Relaxed structures: I41md NbP(101) on Pnma ZrPtGe(001)

4 cells of NbP(101) on 3 of ZrPtGe(001), with [010] along [100]; the film is strained by +0.5% and +0.1% in the plane and −0.1% along its normal. The learned potential PET-MAD placed the film on the substrate, for up to three pairs of terminations. DFT then relaxed up to 6 Å on each side of the interface, with the rest of the substrate held and the rest of the film rigid, and the same atoms of each slab alone.

The interface (18 Ge, 32 Nb, 32 P, 18 Pt and 18 Zr atoms), relaxed in r2SCAN+rVV10:
118
Lattice="0 6.6766 0 -11.9323 0 0 0 0 38.4" pbc="T T F"
Ge -10.943 1.685 7.506
Ge -6.966 1.685 7.506
Ge -2.988 1.685 7.506
Pt -10.938 5.768 7.503
Pt -6.961 5.768 7.503
Pt -2.983 5.768 7.503
Zr -8.954 3.506 8.166
Zr -4.977 3.506 8.166
Zr -0.999 3.506 8.166
Zr -8.954 0.283 9.06
Zr -4.976 0.283 9.06
Zr -0.999 0.283 9.06
Ge -10.94 4.923 9.762
Ge -6.963 4.923 9.762
Ge -2.985 4.923 9.762
Pt -10.938 2.354 10.09
Pt -6.961 2.354 10.09
Pt -2.983 2.354 10.09
Pt -8.949 4.282 11.096
Pt -4.971 4.282 11.096
Pt -0.994 4.282 11.096
Ge -8.95 1.703 11.517
Ge -4.972 1.703 11.517
Ge -0.995 1.703 11.517
Zr -10.939 6.505 11.998
Zr -6.962 6.505 11.998
Zr -2.984 6.505 11.998
Zr -10.952 3.17 13.013
Zr -6.956 3.186 12.997
Zr -2.986 3.149 13.062
Ge -1.034 5.046 13.545
Ge -8.973 5.061 13.483
Ge -4.936 5.057 13.535
Pt -8.981 0.945 13.923
Pt -1.043 0.949 13.93
Pt -4.941 0.963 13.944
Pt -6.962 5.688 14.911
Pt -10.973 5.665 14.972
Ge -10.978 1.597 15.247
Ge -6.973 1.588 15.206
Pt -2.994 5.649 15.154
Ge -2.979 1.616 15.363
Zr -8.97 3.515 15.755
Zr -4.973 3.504 15.884
Zr -0.998 3.541 15.927
Zr -0.98 0.191 16.899
Zr -9.001 0.262 16.923
Zr -4.976 0.231 16.952
Ge -7.054 4.904 17.289
Ge -10.687 4.934 17.435
Pt -7.078 2.245 17.532
Pt -10.782 2.312 17.606
Ge -3.164 4.842 17.71
Pt -3.025 2.246 17.777
P -7.059 0.333 19.01
P -1.024 1.945 18.996
P -1.11 5.281 19.036
P -6.968 3.603 19.421
Nb -11.205 0.18 19.524
Nb -5.224 5.303 19.496
Nb -5.168 1.959 19.61
Nb -11.283 3.661 19.756
Nb -2.537 0.31 20.235
Nb -8.541 1.956 20.284
Nb -2.504 3.599 20.312
Nb -8.499 5.335 20.316
P -4.815 0.263 21.351
P -10.798 1.9 21.399
P -4.778 3.643 21.386
P -10.764 5.343 21.451
P -8.031 0.301 22.15
P -2.075 1.932 22.158
P -8.063 3.624 22.189
P -2.077 5.307 22.155
Nb -0.25 0.287 22.73
Nb -6.193 1.963 22.706
Nb -0.237 3.623 22.72
Nb -6.206 5.297 22.704
Nb -3.447 0.282 23.505
Nb -9.413 1.952 23.522
Nb -3.433 3.63 23.504
Nb -9.402 5.31 23.526
P -5.749 0.29 24.58
P -11.715 1.96 24.58
P -5.749 3.629 24.58
P -11.715 5.298 24.58
P -8.969 0.289 25.387
P -3.003 1.958 25.387
P -8.969 3.627 25.387
P -3.003 5.296 25.387
Nb -1.171 0.291 25.898
Nb -7.137 1.96 25.898
Nb -1.171 3.629 25.898
Nb -7.137 5.298 25.898
Nb -4.377 0.289 26.713
Nb -10.343 1.958 26.713
Nb -4.377 3.627 26.713
Nb -10.343 5.297 26.713
P -6.704 0.291 27.736
P -0.737 1.96 27.736
P -6.704 3.629 27.736
P -0.737 5.298 27.736
P -9.908 0.289 28.627
P -3.941 1.958 28.627
P -9.908 3.627 28.627
P -3.941 5.296 28.627
Nb -2.065 0.292 29.121
Nb -8.031 1.961 29.121
Nb -2.065 3.63 29.121
Nb -8.031 5.299 29.121
Nb -5.414 0.287 29.761
Nb -11.38 1.957 29.761
Nb -5.414 3.626 29.761
Nb -11.38 5.295 29.761
P -7.488 0.292 30.97
P -1.522 1.962 30.97
P -7.488 3.631 30.97
P -1.522 5.3 30.97

The strained slab of I41md NbP(101) alone (32 Nb and 32 P atoms), relaxed in r2SCAN+rVV10:
64
Lattice="0 6.6766 0 -11.9323 0 0 0 0 25.6" pbc="T T F"
P -7.116 0.299 6.864
P -1.15 1.968 6.864
P -7.116 3.637 6.864
P -1.15 5.306 6.864
Nb -11.319 0.299 7.368
Nb -5.353 1.968 7.368
Nb -11.319 3.637 7.368
Nb -5.353 5.306 7.368
Nb -2.528 0.299 8.111
Nb -8.494 1.968 8.111
Nb -2.528 3.637 8.111
Nb -8.494 5.306 8.111
P -4.842 0.299 9.131
P -10.808 1.968 9.131
P -4.842 3.637 9.131
P -10.808 5.306 9.131
P -8.076 0.299 9.97
P -2.11 1.968 9.97
P -8.076 3.637 9.97
P -2.11 5.306 9.97
Nb -0.263 0.299 10.471
Nb -6.229 1.968 10.471
Nb -0.263 3.637 10.471
Nb -6.229 5.306 10.471
Nb -3.496 0.298 11.279
Nb -9.462 1.968 11.279
Nb -3.496 3.637 11.279
Nb -9.462 5.306 11.279
P -5.797 0.299 12.348
P -11.763 1.968 12.348
P -5.797 3.637 12.348
P -11.763 5.307 12.348
P -9.017 0.298 13.154
P -3.051 1.967 13.154
P -9.017 3.636 13.154
P -3.051 5.305 13.154
Nb -1.22 0.3 13.666
Nb -7.186 1.969 13.666
Nb -1.22 3.638 13.666
Nb -7.186 5.307 13.666
Nb -4.425 0.298 14.48
Nb -10.391 1.967 14.48
Nb -4.425 3.636 14.48
Nb -10.391 5.305 14.48
P -6.752 0.3 15.504
P -0.786 1.969 15.504
P -6.752 3.638 15.504
P -0.786 5.307 15.504
P -9.956 0.297 16.395
P -3.99 1.967 16.395
P -9.956 3.636 16.395
P -3.99 5.305 16.395
Nb -2.114 0.301 16.889
Nb -8.08 1.97 16.889
Nb -2.114 3.639 16.889
Nb -8.08 5.308 16.889
Nb -5.463 0.296 17.529
Nb -11.429 1.965 17.529
Nb -5.463 3.635 17.529
Nb -11.429 5.304 17.529
P -7.537 0.301 18.738
P -1.571 1.97 18.738
P -7.537 3.639 18.738
P -1.571 5.309 18.738

The interface (18 Ge, 32 Nb, 32 P, 18 Pt and 18 Zr atoms), relaxed in r2SCAN+rVV10:
118
Lattice="0 6.6766 0 -11.9323 0 0 0 0 38.4" pbc="T T F"
Ge -10.94 1.614 7.268
Ge -6.962 1.614 7.268
Ge -2.985 1.614 7.268
Zr -8.955 3.359 7.92
Zr -4.978 3.359 7.92
Zr -1 3.359 7.92
Zr -8.952 0.261 8.709
Zr -4.975 0.261 8.709
Zr -0.997 0.261 8.709
Ge -10.941 5.024 9.002
Ge -6.964 5.024 9.002
Ge -2.986 5.024 9.002
Pt -10.938 2.379 9.784
Pt -6.96 2.379 9.784
Pt -2.983 2.379 9.784
Pt -8.949 4.326 10.64
Pt -4.972 4.326 10.64
Pt -0.994 4.326 10.64
Ge -8.949 1.68 11.109
Ge -4.972 1.68 11.109
Ge -0.994 1.68 11.109
Zr -10.939 6.441 11.514
Zr -6.962 6.441 11.514
Zr -2.984 6.441 11.514
Zr -10.938 3.157 12.6
Zr -6.96 3.157 12.6
Zr -2.983 3.157 12.6
Ge -8.947 5.083 13.041
Ge -4.963 5.109 13.039
Ge -1.014 5.069 13.066
Pt -8.933 0.986 13.536
Pt -4.996 0.989 13.517
Pt -1.028 0.957 13.505
Pt -10.938 5.723 14.448
Pt -6.966 5.736 14.465
Pt -2.988 5.703 14.556
Ge -10.981 1.577 14.886
Ge -2.994 1.543 14.957
Ge -6.941 1.586 15.057
Zr -4.942 3.513 15.229
Zr -8.941 3.48 15.266
Zr -1.041 3.485 15.354
Zr -9.014 0.302 16.648
Ge -10.984 4.946 16.76
Ge -7.014 5.074 16.817
Zr -4.965 0.324 16.866
Zr -1.008 0.316 16.885
Ge -2.937 4.995 16.949
Pt -10.937 2.295 17.252
Pt -2.862 2.29 17.366
Pt -7.099 2.028 17.65
Pt -5.081 4.077 17.795
Pt -8.923 4.171 17.927
Pt -0.951 4.165 18.195
P -10.989 0.632 19.002
P -5.048 2.213 19.198
P -4.997 5.731 19.435
P -10.891 3.971 19.473
Nb -3.191 0.628 19.674
Nb -9.13 2.187 19.762
Nb -3.171 3.946 19.815
Nb -9.203 5.8 19.92
Nb -6.472 0.679 20.541
Nb -0.421 2.283 20.488
Nb -6.437 3.958 20.496
Nb -0.394 5.73 20.538
P -2.735 2.275 21.545
P -8.703 3.974 21.572
P -2.706 5.673 21.568
P -8.696 0.694 21.688
P -11.919 0.677 22.396
P -5.961 2.334 22.37
P -0.014 3.985 22.371
P -5.973 5.646 22.379
Nb -4.13 0.651 22.904
Nb -10.101 2.337 22.932
Nb -4.113 3.986 22.89
Nb -10.091 5.664 22.919
Nb -7.324 0.661 23.738
Nb -1.377 2.322 23.706
Nb -7.343 3.99 23.721
Nb -1.371 5.671 23.704
P -9.643 0.657 24.784
P -3.677 2.326 24.784
P -9.643 3.996 24.784
P -3.677 5.665 24.784
P -0.931 0.656 25.59
P -6.898 2.325 25.59
P -0.931 3.994 25.59
P -6.898 5.663 25.59
Nb -5.066 0.658 26.101
Nb -11.032 2.327 26.101
Nb -5.066 3.996 26.101
Nb -11.032 5.665 26.101
Nb -8.271 0.656 26.916
Nb -2.305 2.325 26.916
Nb -8.271 3.994 26.916
Nb -2.305 5.663 26.916
P -10.598 0.658 27.94
P -4.632 2.327 27.94
P -10.598 3.996 27.94
P -4.632 5.665 27.94
P -1.87 0.656 28.83
P -7.837 2.325 28.83
P -1.87 3.994 28.83
P -7.837 5.663 28.83
Nb -5.96 0.659 29.325
Nb -11.926 2.328 29.325
Nb -5.96 3.997 29.325
Nb -11.926 5.666 29.325
Nb -9.309 0.654 29.965
Nb -3.343 2.324 29.965
Nb -9.309 3.993 29.965
Nb -3.343 5.662 29.965
P -11.383 0.659 31.173
P -5.417 2.328 31.173
P -11.383 3.998 31.173
P -5.417 5.667 31.173

The interface (18 Ge, 32 Nb, 32 P, 18 Pt and 18 Zr atoms), relaxed in r2SCAN+rVV10:
118
Lattice="0 6.6766 0 -11.9323 0 0 0 0 36" pbc="T T F"
Ge -10.943 1.685 6.532
Ge -6.966 1.685 6.532
Ge -2.988 1.685 6.532
Pt -10.938 5.768 6.529
Pt -6.961 5.768 6.529
Pt -2.983 5.768 6.529
Zr -8.954 3.506 7.192
Zr -4.977 3.506 7.192
Zr -0.999 3.506 7.192
Zr -8.954 0.283 8.085
Zr -4.976 0.283 8.085
Zr -0.999 0.283 8.085
Ge -10.94 4.923 8.787
Ge -6.963 4.923 8.787
Ge -2.985 4.923 8.787
Pt -10.938 2.354 9.116
Pt -6.961 2.354 9.116
Pt -2.983 2.354 9.116
Pt -8.949 4.282 10.122
Pt -4.971 4.282 10.122
Pt -0.994 4.282 10.122
Ge -8.95 1.703 10.542
Ge -4.972 1.703 10.542
Ge -0.995 1.703 10.542
Zr -10.939 6.505 11.024
Zr -6.962 6.505 11.024
Zr -2.984 6.505 11.024
Zr -2.996 3.166 12.036
Zr -10.939 3.148 12.078
Zr -6.96 3.138 12.097
Ge -8.952 5.037 12.548
Ge -1 5.047 12.526
Ge -4.991 5.071 12.517
Pt -8.947 0.988 12.977
Pt -5.026 0.98 12.971
Pt -0.98 0.96 12.966
Pt -10.934 5.711 13.938
Pt -2.995 5.709 13.938
Pt -6.992 5.725 13.981
Ge -2.99 1.552 14.267
Ge -10.965 1.611 14.37
Ge -6.957 1.611 14.482
Zr -4.957 3.54 14.797
Zr -1.045 3.537 14.845
Zr -8.915 3.518 14.898
Zr -9.007 0.175 15.936
Zr -5.039 0.172 16.014
Zr -0.778 0.206 16.332
Ge -3.04 4.98 16.328
Ge -10.994 4.828 16.352
Ge -6.874 4.882 16.375
Pt -3.122 2.295 16.551
Pt -10.946 2.335 16.757
Pt -6.653 2.374 17.017
P -2.795 0.433 17.936
P -8.818 2.175 17.869
P -8.643 5.389 18.048
P -2.646 3.769 18.24
P -6.03 0.429 18.619
P -0.019 5.5 18.717
P -0.064 2.156 18.851
P -6.034 3.815 18.865
Nb -10.082 0.498 19.233
Nb -4.224 2.157 19.303
Nb -10.106 3.79 19.294
Nb -4.18 5.482 19.276
Nb -1.4 0.45 20.068
Nb -7.354 2.127 20.093
Nb -7.376 5.504 20.134
Nb -1.34 3.848 20.192
P -3.722 0.463 21.148
P -9.654 2.134 21.149
P -3.717 3.815 21.17
P -9.677 5.491 21.156
P -6.922 0.491 21.974
P -0.953 2.126 21.983
P -6.936 3.799 21.982
P -0.945 5.513 22.009
Nb -11.041 0.481 22.485
Nb -5.092 2.145 22.486
Nb -11.042 3.815 22.47
Nb -5.1 5.484 22.476
Nb -2.35 0.478 23.296
Nb -8.316 2.147 23.296
Nb -2.35 3.816 23.296
Nb -8.316 5.485 23.296
P -4.657 0.476 24.356
P -10.623 2.145 24.356
P -4.657 3.814 24.356
P -10.623 5.483 24.356
P -7.936 0.476 25.171
P -1.969 2.145 25.171
P -7.936 3.814 25.171
P -1.969 5.483 25.171
Nb -0.115 0.477 25.637
Nb -6.081 2.146 25.637
Nb -0.115 3.815 25.637
Nb -6.081 5.484 25.637
Nb -3.306 0.476 26.538
Nb -9.272 2.145 26.538
Nb -3.306 3.814 26.538
Nb -9.272 5.483 26.538
P -5.663 0.477 27.436
P -11.629 2.146 27.436
P -5.663 3.815 27.436
P -11.629 5.485 27.436
P -8.826 0.475 28.538
P -2.86 2.144 28.538
P -8.826 3.813 28.538
P -2.86 5.482 28.538
Nb -0.937 0.477 28.786
Nb -6.903 2.146 28.786
Nb -0.937 3.816 28.786
Nb -6.903 5.485 28.786
Nb -4.474 0.476 29.481
Nb -10.44 2.146 29.481
Nb -4.474 3.815 29.481
Nb -10.44 5.484 29.481

The strained slab of I41md NbP(101) alone (32 Nb and 32 P atoms), relaxed in r2SCAN+rVV10:
64
Lattice="0 6.6766 0 -11.9323 0 0 0 0 25.6" pbc="T T F"
P -2.73 0.518 7.086
P -8.696 2.188 7.087
P -2.73 3.857 7.087
P -8.696 5.526 7.087
P -6.003 0.518 7.862
P -0.037 2.187 7.862
P -6.003 3.857 7.862
P -0.037 5.526 7.862
Nb -10.121 0.518 8.315
Nb -4.155 2.188 8.315
Nb -10.121 3.857 8.315
Nb -4.155 5.526 8.315
Nb -1.405 0.518 9.104
Nb -7.371 2.187 9.104
Nb -1.405 3.856 9.104
Nb -7.371 5.526 9.104
P -3.727 0.518 10.21
P -9.693 2.187 10.21
P -3.727 3.856 10.21
P -9.693 5.525 10.21
P -6.958 0.518 11.043
P -0.992 2.187 11.043
P -6.958 3.856 11.043
P -0.992 5.525 11.043
Nb -11.078 0.518 11.547
Nb -5.112 2.187 11.547
Nb -11.078 3.856 11.547
Nb -5.112 5.525 11.547
Nb -2.368 0.518 12.36
Nb -8.334 2.188 12.36
Nb -2.368 3.857 12.36
Nb -8.334 5.526 12.36
P -4.674 0.517 13.419
P -10.64 2.186 13.419
P -4.674 3.855 13.419
P -10.64 5.524 13.419
P -7.953 0.516 14.234
P -1.987 2.186 14.234
P -7.953 3.855 14.234
P -1.987 5.524 14.234
Nb -0.133 0.518 14.701
Nb -6.099 2.187 14.701
Nb -0.133 3.856 14.701
Nb -6.099 5.525 14.701
Nb -3.324 0.516 15.601
Nb -9.29 2.186 15.601
Nb -3.324 3.855 15.601
Nb -9.29 5.524 15.601
P -5.68 0.518 16.5
P -11.646 2.187 16.5
P -5.68 3.856 16.5
P -11.646 5.525 16.5
P -8.843 0.516 17.602
P -2.877 2.185 17.602
P -8.843 3.854 17.602
P -2.877 5.523 17.602
Nb -0.955 0.518 17.85
Nb -6.921 2.187 17.85
Nb -0.955 3.856 17.85
Nb -6.921 5.526 17.85
Nb -4.491 0.517 18.545
Nb -10.457 2.186 18.545
Nb -4.491 3.856 18.545
Nb -10.457 5.525 18.545
